Relaxed structures from a DFT study of the aqueous equilibrium [Co(H2O)6]²⁺ + C2H4N4 ⇌ [Co(C2H4N4)(H2O)5]²⁺ + H2O; ligand, in any protonation state: 3-amino-1,2,4-triazole

They can include metastable forms and fragments. Learned potentials proposed many of the starting structures.

A dissolved species (2 C, 1 Co, 14 H, 4 N and 5 O atoms, charge +2, quartet), relaxed in B3LYP-D4 in a continuum of water:
26
pbc="F F F"
Co 0.778 0.197 0.307
C -2.217 0.553 0.944
N -1.281 0.076 0.064
C -2.007 -0.376 -0.975
N -1.524 -0.909 -2.116
N -3.308 -0.16 -0.7
N -3.452 0.433 0.524
H -1.957 0.993 1.905
H -0.581 -1.294 -2.065
H -2.176 -1.383 -2.735
O 2.89 0.219 0.645
O 0.587 -0.804 2.197
O 1.114 1.228 -1.525
O 0.654 2.063 1.334
O 1.028 -1.653 -0.777
H -4.115 -0.393 -1.275
H 3.446 0.346 -0.141
H 3.211 0.863 1.297
H 1.427 -1.005 2.64
H 0.095 -1.641 2.183
H 2 1.61 -1.639
H 0.935 0.737 -2.343
H 1.494 2.531 1.469
H 0.23 2.033 2.207
H 1.912 -1.804 -1.151
H 0.816 -2.458 -0.277

A dissolved species (2 C, 1 Co, 14 H, 4 N and 5 O atoms, charge +2, quartet), relaxed in B3LYP-D4 in a continuum of water:
26
pbc="F F F"
Co 0.245 -0.819 0.102
C 0.54 1.546 -1.855
N -0.036 1.075 -0.704
C -0.848 2.073 -0.31
N -1.663 2.064 0.765
N -0.742 3.074 -1.205
N 0.141 2.746 -2.197
H 1.261 0.972 -2.434
H -2.076 2.944 1.058
H -1.421 1.402 1.502
O 0.501 -1.712 -1.819
O 0.645 -2.731 0.973
O -1.823 -1.328 0.073
O -0.042 -0.042 2.095
O 2.36 -0.449 0.155
H -1.219 3.974 -1.197
H 1.308 -1.453 -2.292
H 0.484 -2.683 -1.845
H -0.091 -3.145 1.453
H 0.977 -3.415 0.369
H -2.032 -2.252 0.286
H -2.412 -0.794 0.631
H 0.72 0.427 2.471
H -0.304 -0.694 2.766
H 2.633 0.371 0.599
H 2.892 -1.153 0.561

A dissolved species (2 C, 1 Co, 14 H, 4 N and 5 O atoms, charge +2, quartet), relaxed in B3LYP-D4 in a continuum of water:
26
pbc="F F F"
Co -0.023 0.043 -0.992
C 1.451 0.861 2.772
N 0.454 0.035 3.218
C -0.198 -0.412 2.107
N -1.217 -1.29 2.107
N 0.384 0.127 1.039
N 1.427 0.926 1.472
H 2.147 1.376 3.431
H -1.697 -1.446 1.221
H -1.727 -1.458 2.969
O -1.42 1.649 -0.761
O 1.234 -1.648 -1.257
O 1.615 1.427 -1.172
O -1.722 -1.287 -0.856
O -0.338 0.05 -3.103
H 0.244 -0.205 4.186
H -1.068 2.445 -0.331
H -1.848 1.96 -1.575
H 2.146 -1.557 -0.936
H 1.305 -1.996 -2.161
H 2.375 1.105 -1.682
H 1.916 1.484 -0.231
H -1.648 -2.106 -1.372
H -2.567 -0.889 -1.123
H 0.037 0.809 -3.58
H -1.265 -0.001 -3.388

A dissolved species (2 C, 1 Co, 14 H, 4 N and 5 O atoms, charge +2, quartet), relaxed in B3LYP-D4 in a continuum of water:
26
pbc="F F F"
Co 0.986 -0.093 0.257
C -2.166 -0.46 -2.347
N -2.961 -0.188 -1.265
C -2.12 -0.009 -0.208
N -2.502 0.23 1.061
N -0.87 -0.162 -0.642
N -0.913 -0.448 -1.996
H -2.554 -0.653 -3.345
H -3.449 0.556 1.23
H -1.772 0.547 1.699
O 0.672 -1.942 1.267
O 1.725 -1.038 -1.536
O 2.975 -0.197 1.016
O 1.421 1.85 -0.537
O 0.233 0.903 2.027
H -3.978 -0.13 -1.25
H 1.43 -2.286 1.767
H -0.08 -1.964 1.882
H 0.952 -0.918 -2.136
H 2.475 -0.601 -1.97
H 3.13 0.301 1.836
H 3.673 0.091 0.405
H 2.068 1.87 -1.261
H 0.643 2.325 -0.873
H 0.411 1.858 2.049
H 0.57 0.558 2.871

A dissolved species with 12 outer waters (2 C, 1 Co, 38 H, 4 N and 17 O atoms, charge +2, quartet), relaxed in B3LYP-D4 in a continuum of water:
62
pbc="F F F"
Co 0.696 0.231 -0.029
C 0.225 2.786 -1.756
N 0.066 2.182 -0.539
C -0.588 3.1 0.191
N -1.016 2.944 1.476
N -0.803 4.185 -0.571
N -0.286 3.994 -1.82
H 0.726 2.309 -2.595
H -1.234 3.803 1.977
H -0.457 2.262 2.003
O 1.218 -0.227 -2.089
O 1.339 -1.787 0.442
O -1.298 -0.464 -0.256
O 0.455 0.593 2.075
O 2.702 0.982 0.101
H -1.273 5.07 -0.305
H 2.02 0.247 -2.358
H 1.411 -1.191 -2.213
H 0.717 -2.274 1.04
H 1.401 -2.333 -0.378
H -1.524 -1.424 -0.208
H -1.955 -0.005 0.332
H 1.287 0.558 2.615
H -0.209 0.032 2.547
H 2.731 1.819 0.627
H 3.29 0.345 0.559
O 1.378 -2.916 -2.043
H 2.017 -3.495 -2.482
H 0.481 -3.133 -2.412
O 3.761 -1.155 1.527
H 4.492 -1.783 1.434
H 2.954 -1.594 1.163
O 2.609 3.351 1.451
H 1.89 3.321 2.101
H 3.394 3.594 1.966
O -1.174 -3.12 -2.856
H -1.343 -2.171 -3.071
H -1.529 -3.658 -3.604
O -1.496 -0.933 3.215
H -1.221 -1.81 2.851
H -1.538 -1.037 4.178
O -2.048 -3.123 -0.314
H -3.01 -3.227 -0.278
H -1.788 -3.253 -1.265
O -2.095 6.546 0.257
H -2.916 6.738 -0.223
H -1.562 7.351 0.157
O -2.967 0.729 1.505
H -2.495 1.586 1.551
H -2.576 0.192 2.229
O -0.53 -3.114 1.909
H -1.117 -3.293 1.133
H -0.332 -3.974 2.311
O -2.167 -4.62 -4.94
H -2.838 -5.265 -4.665
H -1.489 -5.151 -5.388
O -1.453 -0.361 -3.053
H -0.497 -0.172 -3.095
H -1.615 -0.293 -2.087
O 2.736 0.41 3.533
H 3.241 -0.164 2.911
H 3.204 1.259 3.526

A dissolved species with 12 outer waters (2 C, 1 Co, 38 H, 4 N and 17 O atoms, charge +2, quartet), relaxed in B3LYP-D4 in a continuum of water:
62
pbc="F F F"
Co 0.524 0.623 -0.497
C 2.132 1.043 3.294
N 0.997 0.416 3.722
C 0.267 0.172 2.604
N -0.914 -0.51 2.583
N 0.93 0.627 1.548
N 2.113 1.178 1.996
H 2.925 1.379 3.96
H -1.445 -0.397 1.716
H -1.472 -0.456 3.433
O -0.503 2.5 -0.457
O 1.829 -1.035 -0.847
O 2.34 1.895 -0.587
O -1.334 -0.438 -0.307
O 0.149 0.468 -2.627
H 0.735 0.174 4.701
H -0.054 3.171 -1.014
H -1.467 2.56 -0.659
H 2.153 -1.51 -0.031
H 1.44 -1.705 -1.451
H 3.019 1.462 -1.154
H 2.639 1.814 0.351
H -1.237 -1.424 -0.394
H -1.914 -0.175 -1.057
H 0.715 1.059 -3.191
H -0.796 0.665 -2.814
O 2.609 -2.331 1.362
H 1.716 -2.675 1.63
H 2.856 -1.698 2.054
O 1.932 2 -3.945
H 2.67 1.518 -3.518
H 1.818 2.813 -3.409
O 0.432 -2.265 -2.873
H 0.877 -2.602 -3.665
H 0.295 -1.298 -3.014
O -0.998 -3.093 -0.662
H -0.518 -3.003 -1.514
H -1.829 -3.591 -0.85
O -3.92 1.461 1.548
H -3.134 1.456 2.118
H -4.132 0.523 1.421
O 0.302 -0.23 6.342
H 0.079 -1.168 6.458
H -0.477 0.248 6.667
O 0.083 -3.198 1.875
H -0.325 -2.387 2.243
H -0.275 -3.242 0.957
O 3.676 0.352 -2.396
H 3.162 -0.339 -1.919
H 4.602 0.071 -2.374
O -3.215 2.601 -0.827
H -3.537 2.224 0.032
H -3.669 3.449 -0.945
O 1.332 3.963 -1.986
H 1.628 4.877 -1.859
H 1.881 3.408 -1.383
O -2.577 0.625 -2.543
H -3.274 0.256 -3.105
H -2.97 1.393 -2.063
O -3.325 -4.483 -1.143
H -3.424 -5.244 -0.547
H -4.122 -3.951 -0.988
